Relaxed surfaces of TaCu3Te4 (P-42m)

Miller indices refer to the conventional cell with roughly a = 5.8 Å, c = 6.3 Å. A slab's termination, or an adsorbate's site, needn't be the most stable one. Unless it was free, the lattice is the bulk crystal's, which may come from another functional.

A (001) slab (6 Cu, 2 Ta and 8 Te atoms), relaxed in r2SCAN:
16
Lattice="5.825 0 0 0 5.825 0 0 0 24.6627" pbc="T T F"
Te 4.364 1.462 7.455
Te 1.462 4.364 7.455
Ta 0 0 9.097
Cu 2.913 0 9.108
Cu 0 2.913 9.108
Cu 2.913 2.913 9.116
Te 1.452 1.452 10.758
Te 4.373 4.373 10.758
Te 4.373 1.452 13.905
Te 1.452 4.373 13.905
Cu 2.913 2.913 15.546
Ta 0 0 15.566
Cu 2.913 0 15.555
Cu 0 2.913 15.555
Te 1.462 1.462 17.207
Te 4.364 4.364 17.207
